Relaxed structures from a DFT study of CHCHCH2O adsorbed on Co(0001)

They can include metastable forms and reference structures, such as a clean host or a free molecule. Learned potentials proposed many of the starting structures, and made any amorphous part.

A slab (C3Co64H4O, net moment 103.5 μB), relaxed in rev-vdW-DF2 with the first 32 atoms held:
72
Lattice="9.913 0 0 -4.9565 8.5849 0 0 0 22.5" pbc="T T F"
Co 0 1.431 6
Co 2.478 1.431 6
Co 4.957 1.431 6
Co 7.435 1.431 6
Co -1.239 3.577 6
Co 1.239 3.577 6
Co 3.717 3.577 6
Co 6.196 3.577 6
Co -2.478 5.723 6
Co 0 5.723 6
Co 2.478 5.723 6
Co 4.957 5.723 6
Co -3.717 7.87 6
Co -1.239 7.87 6
Co 1.239 7.87 6
Co 3.717 7.87 6
Co 1.239 0.715 8.001
Co 3.717 0.715 8.001
Co 6.196 0.715 8.001
Co 8.674 0.715 8.001
Co 0 2.862 8.001
Co 2.478 2.862 8.001
Co 4.957 2.862 8.001
Co 7.435 2.862 8.001
Co -1.239 5.008 8.001
Co 1.239 5.008 8.001
Co 3.717 5.008 8.001
Co 6.196 5.008 8.001
Co -2.478 7.154 8.001
Co 0 7.154 8.001
Co 2.478 7.154 8.001
Co 4.957 7.154 8.001
Co 0.008 1.431 10.031
Co 2.482 1.432 10.027
Co 4.968 1.428 10.041
Co -1.235 3.576 10.034
Co 1.246 3.58 10.029
Co 3.728 3.587 10.028
Co -2.467 5.717 10.02
Co 0.013 5.723 10.034
Co 2.489 5.723 10.038
Co 4.957 5.713 10.044
Co -3.722 7.862 10.041
Co -1.229 7.868 10.025
Co 1.247 7.88 10.05
Co 3.726 7.861 10.039
Co 7.44 1.436 10.06
Co 6.204 3.587 10.069
Co 1.242 0.715 11.973
Co 3.691 0.701 11.958
Co 6.2 0.7 12.033
Co 8.703 0.701 11.963
Co 4.909 2.813 11.983
Co 0.003 2.858 11.968
Co 2.478 2.862 11.964
Co 7.47 2.85 12.041
Co -1.211 5.01 11.967
Co 1.256 4.999 11.98
Co 6.276 5.059 12.029
Co 0.001 7.148 11.977
Co -2.447 7.168 11.953
Co 2.46 7.153 11.967
Co 4.96 7.163 12.023
Co 3.695 4.984 12.054
C 4.932 5.595 13.385
O 6.135 2.538 13.452
H 4.825 6.689 13.761
C 5.958 4.92 14.108
C 5.945 3.471 14.545
H 6.604 5.552 14.734
H 4.982 3.217 15.022
H 6.758 3.297 15.268

A slab (C3Co64H4O, net moment 104.1 μB), relaxed in rev-vdW-DF2 with the first 32 atoms held:
72
Lattice="9.913 0 0 -4.9565 8.5849 0 0 0 22.5" pbc="T T F"
Co 0 1.431 6
Co 2.478 1.431 6
Co 4.957 1.431 6
Co 7.435 1.431 6
Co -1.239 3.577 6
Co 1.239 3.577 6
Co 3.717 3.577 6
Co 6.196 3.577 6
Co -2.478 5.723 6
Co 0 5.723 6
Co 2.478 5.723 6
Co 4.957 5.723 6
Co -3.717 7.87 6
Co -1.239 7.87 6
Co 1.239 7.87 6
Co 3.717 7.87 6
Co 1.239 0.715 8.001
Co 3.717 0.715 8.001
Co 6.196 0.715 8.001
Co 8.674 0.715 8.001
Co 0 2.862 8.001
Co 2.478 2.862 8.001
Co 4.957 2.862 8.001
Co 7.435 2.862 8.001
Co -1.239 5.008 8.001
Co 1.239 5.008 8.001
Co 3.717 5.008 8.001
Co 6.196 5.008 8.001
Co -2.478 7.154 8.001
Co 0 7.154 8.001
Co 2.478 7.154 8.001
Co 4.957 7.154 8.001
Co 2.483 1.445 10.044
Co 4.961 1.429 10.03
Co -1.233 3.58 10.032
Co 3.721 3.575 10.041
Co 6.205 3.572 10.027
Co -2.47 5.723 10.037
Co 0.009 5.723 10.015
Co 4.961 5.723 10.042
Co -3.715 7.87 10.04
Co -1.238 7.874 10.033
Co 1.238 7.871 10.012
Co 3.73 7.869 10.044
Co -0.004 1.42 10.054
Co 7.452 1.42 10.057
Co 1.245 3.581 10.055
Co 2.487 5.711 10.061
Co 1.269 0.731 11.97
Co 3.721 0.715 11.977
Co 6.168 0.729 11.962
Co -0.022 2.85 11.968
Co 4.995 2.844 11.964
Co 2.477 2.877 12.035
Co 7.446 2.859 11.975
Co -1.213 5.009 11.976
Co 3.799 4.972 12.033
Co 6.236 4.996 11.97
Co -0.003 7.15 11.96
Co 5.008 7.127 12.02
Co -2.472 7.152 11.976
Co 2.409 7.162 11.961
Co 8.673 0.73 12.069
Co 1.235 5.018 12.063
C 2.472 4.464 13.43
O 3.658 7.574 13.39
H 2.414 3.383 13.824
C 3.488 5.196 14.114
C 3.44 6.664 14.506
H 4.159 4.611 14.758
H 2.456 6.918 14.939
H 4.225 6.872 15.249

A slab (C3Co64H4O, net moment 103.7 μB), relaxed in rev-vdW-DF2 with the first 32 atoms held:
72
Lattice="9.913 0 0 -4.9565 8.5849 0 0 0 22.5" pbc="T T F"
Co 0 1.431 6
Co 2.478 1.431 6
Co 4.957 1.431 6
Co 7.435 1.431 6
Co -1.239 3.577 6
Co 1.239 3.577 6
Co 3.717 3.577 6
Co 6.196 3.577 6
Co -2.478 5.723 6
Co 0 5.723 6
Co 2.478 5.723 6
Co 4.957 5.723 6
Co -3.717 7.87 6
Co -1.239 7.87 6
Co 1.239 7.87 6
Co 3.717 7.87 6
Co 1.239 0.715 8.001
Co 3.717 0.715 8.001
Co 6.196 0.715 8.001
Co 8.674 0.715 8.001
Co 0 2.862 8.001
Co 2.478 2.862 8.001
Co 4.957 2.862 8.001
Co 7.435 2.862 8.001
Co -1.239 5.008 8.001
Co 1.239 5.008 8.001
Co 3.717 5.008 8.001
Co 6.196 5.008 8.001
Co -2.478 7.154 8.001
Co 0 7.154 8.001
Co 2.478 7.154 8.001
Co 4.957 7.154 8.001
Co 0.01 1.427 10.033
Co 2.483 1.424 10.031
Co 4.96 1.437 10.044
Co 7.44 1.419 10.019
Co -1.23 3.576 10.023
Co 1.249 3.577 10.026
Co 6.196 3.565 10.035
Co -2.467 5.727 10.008
Co 0.007 5.723 10.025
Co -1.234 7.871 10.03
Co 1.24 7.867 10.017
Co 3.735 7.857 10.049
Co 3.732 3.576 10.06
Co 2.492 5.717 10.051
Co 4.953 5.729 10.092
Co -3.725 7.853 10.051
Co 7.479 2.833 11.949
Co 1.244 0.71 11.978
Co 3.715 0.719 11.973
Co 6.199 0.72 11.956
Co 8.692 0.74 11.96
Co 2.454 2.845 11.966
Co 0.011 2.863 11.967
Co -1.229 5.001 11.954
Co 1.222 4.985 11.972
Co 6.267 4.985 11.952
Co -0.015 7.149 11.961
Co -2.463 7.15 11.966
Co 2.444 7.18 11.98
Co 4.965 2.839 12.054
Co 4.993 7.19 12.139
Co 3.646 5.009 12.156
O 5.122 4.375 13.404
C 3.56 6.538 13.405
H 2.72 7.284 13.722
C 4.66 6.533 14.276
C 5.271 5.196 14.578
H 6.336 5.249 14.858
H 4.779 7.315 15.037
H 4.714 4.713 15.405

A slab (C3Co64H4O, net moment 103.5 μB), relaxed in rev-vdW-DF2 with the first 32 atoms held:
72
Lattice="9.913 0 0 -4.9565 8.5849 0 0 0 22.5" pbc="T T F"
Co 0 1.431 6
Co 2.478 1.431 6
Co 4.957 1.431 6
Co 7.435 1.431 6
Co -1.239 3.577 6
Co 1.239 3.577 6
Co 3.717 3.577 6
Co 6.196 3.577 6
Co -2.478 5.723 6
Co 0 5.723 6
Co 2.478 5.723 6
Co 4.957 5.723 6
Co -3.717 7.87 6
Co -1.239 7.87 6
Co 1.239 7.87 6
Co 3.717 7.87 6
Co 1.239 0.715 8.001
Co 3.717 0.715 8.001
Co 6.196 0.715 8.001
Co 8.674 0.715 8.001
Co 0 2.862 8.001
Co 2.478 2.862 8.001
Co 4.957 2.862 8.001
Co 7.435 2.862 8.001
Co -1.239 5.008 8.001
Co 1.239 5.008 8.001
Co 3.717 5.008 8.001
Co 6.196 5.008 8.001
Co -2.478 7.154 8.001
Co 0 7.154 8.001
Co 2.478 7.154 8.001
Co 4.957 7.154 8.001
Co 0.012 1.44 10.048
Co 2.488 1.434 10.043
Co 4.962 1.428 10.031
Co 7.443 1.426 10.028
Co -1.22 3.57 10.046
Co 6.206 3.576 10.021
Co -2.478 5.724 10.026
Co 0.001 5.721 10.017
Co 4.946 5.713 10.046
Co -3.716 7.865 10.031
Co -1.237 7.867 10.03
Co 1.249 7.863 10.026
Co 3.728 7.868 10.031
Co 1.253 3.564 10.051
Co 3.712 3.578 10.073
Co 2.503 5.707 10.061
Co 1.243 0.682 11.969
Co 3.723 0.688 11.968
Co 6.214 0.699 11.965
Co 8.684 0.718 11.969
Co 5.024 2.839 11.982
Co 7.451 2.854 11.957
Co -1.272 5.031 11.955
Co 6.217 5.026 11.957
Co 1.213 5.082 11.953
Co -2.478 7.163 11.972
Co 0.006 7.161 11.959
Co 2.485 7.171 11.972
Co 4.952 7.157 11.977
Co -0.032 2.848 12.055
Co 2.517 2.789 12.129
Co 3.737 5.059 12.136
C 3.875 3.478 13.362
O 1.234 3.737 13.367
H 4.92 3.072 13.708
C 3.325 4.463 14.21
C 1.868 4.29 14.541
H 1.36 5.225 14.827
H 3.947 4.958 14.966
H 1.752 3.558 15.365

A slab (C3Co64H4O, net moment 103.4 μB), relaxed in rev-vdW-DF2 with the first 32 atoms held:
72
Lattice="9.913 0 0 -4.9565 8.5849 0 0 0 22.5" pbc="T T F"
Co 0 1.431 6
Co 2.478 1.431 6
Co 4.957 1.431 6
Co 7.435 1.431 6
Co -1.239 3.577 6
Co 1.239 3.577 6
Co 3.717 3.577 6
Co 6.196 3.577 6
Co -2.478 5.723 6
Co 0 5.723 6
Co 2.478 5.723 6
Co 4.957 5.723 6
Co -3.717 7.87 6
Co -1.239 7.87 6
Co 1.239 7.87 6
Co 3.717 7.87 6
Co 1.239 0.715 8.001
Co 3.717 0.715 8.001
Co 6.196 0.715 8.001
Co 8.674 0.715 8.001
Co 0 2.862 8.001
Co 2.478 2.862 8.001
Co 4.957 2.862 8.001
Co 7.435 2.862 8.001
Co -1.239 5.008 8.001
Co 1.239 5.008 8.001
Co 3.717 5.008 8.001
Co 6.196 5.008 8.001
Co -2.478 7.154 8.001
Co 0 7.154 8.001
Co 2.478 7.154 8.001
Co 4.957 7.154 8.001
Co 0.011 1.425 10.031
Co 2.488 1.429 10.012
Co 4.962 1.421 10.011
Co 6.208 3.578 10.042
Co -2.472 5.714 10.04
Co 0.017 5.713 10.042
Co 2.485 5.717 10.037
Co 4.964 5.717 10.041
Co -3.71 7.867 10.035
Co -1.231 7.859 10.032
Co 1.244 7.864 10.027
Co 3.723 7.868 10.024
Co 7.44 1.44 10.054
Co -1.244 3.569 10.053
Co 1.25 3.571 10.053
Co 3.717 3.581 10.058
Co 1.257 0.73 11.974
Co 3.716 0.712 11.96
Co 6.198 0.68 11.959
Co 8.681 0.718 11.972
Co -0.019 2.84 11.969
Co 4.934 2.799 11.959
Co -1.208 5.018 11.969
Co 1.25 4.997 12.03
Co 3.727 5.091 12.032
Co 6.198 5.056 12.016
Co -2.474 7.152 11.974
Co 0.002 7.153 11.974
Co 2.484 7.188 11.96
Co 4.968 7.187 11.968
Co 2.483 2.849 12.056
Co 7.45 2.848 12.067
O 5.904 3.673 13.396
C 2.622 4.189 13.418
H 1.649 4.675 13.806
C 3.755 4.712 14.11
C 5.005 3.945 14.508
H 3.572 5.584 14.751
H 4.736 2.969 14.95
H 5.574 4.53 15.247
